Crystal record: Ti6PtAl (Pm-3)

Ti6PtAl was derived from Nb6PtAl (Pm-3; itself a constructed crystal) by replacing Nb by Ti.

r2SCAN: meta-GGA DFT, gave the structure
HSE06: hybrid DFT, relaxed for itself
PBEsol: plane-wave DFT, relaxed for itself

Computing times, on virtual CPUs of a shared Intel Xeon server
Method | k-points | One run
r2SCAN | 7×7×7 | 38 s on 1 CPU
PBEsol | 7×7×7 | 43 s on 1 CPU
r2SCAN+SOC | 7×7×7 | 95 s on 1 CPU
HSE06 | 6×6×6 | 79 s on 4 CPUs
HSE12s | 6×6×6 | 85 s on 4 CPUs
PBEsol+DMFT (w2dynamics) | 8×8×8 | not given
One run is the wall time to compute the 8-atom cell from scratch, at fixed geometry with those k-points, plus any analysis of its bands, orbitals and charges, which differs between methods. DMFT's k-points and times are for primitive cells, which can have fewer atoms, and one run covers its bands and all the iterations of its loop.

The resistivity is only the part that phonons cause in a perfect, ordered crystal, by the Boltzmann equation with harmonic phonons and no thermal expansion. In tests, half of 74 compounds measured 1.1 to 2 times r2SCAN's value, or 1.2 to 2.1 times PBEsol's, in part from their defects. A quarter measured more, carbides often several times as much, and a few about a third less than was computed. Spin-orbit coupling is left out, and can matter with Pt: in tests with Ta, W, Re, Ir and Pt, leaving it out put the resistivity 4 to 36% low. With a mean free path under about 3 nm a real metal's resistivity begins to saturate. That is left out, and may be why PBEsol puts titanium's and vanadium's about 25% high. Vanadium's is 60% high in r2SCAN, which makes its coupling too strong. HSE06 tends to make a metal's bands too wide and its moments too large, so a GGA is often nearer to measurement.

Formation energy (eV/atom): r2SCAN gives −0.464, HSE06 gives −0.456, PBEsol gives −0.454
Volume per atom (Å³): r2SCAN gives 16.21, HSE06 gives 16.19, PBEsol gives 15.75
Resistivity from phonons at 300 K (mean over directions), in μΩ cm: r2SCAN gives 99.4
Bulk modulus (GPa): HSE06 gives 147, PBEsol gives 141

It has no band gap in r2SCAN, and the states at the Fermi level are mainly Ti d. It has none in HSE06 or HSE12s either. Dynamical mean-field theory (PBEsol+DMFT in w2dynamics; U = 3.7 eV and J = 0.57 eV on Ti d) describes the paramagnet at 600 K. Such results depend on U and J. The paramagnet is a Fermi liquid. It has a mass enhancement of 1.2 and no large unscreened d moment.

At 0 K, r2SCAN finds no imaginary vibration in a supercell of 64 atoms.

{"space_group": "Pm-3 (No. 200)", "abc_angstrom": [5.062, 5.062, 5.062], "angles": [90, 90, 90], "sites": [["Al", "1b", 0.5, 0.5, 0.5], ["Ti", "6f", 0, 0.5, 0.2444], ["Pt", "1a", 0, 0, 0]]}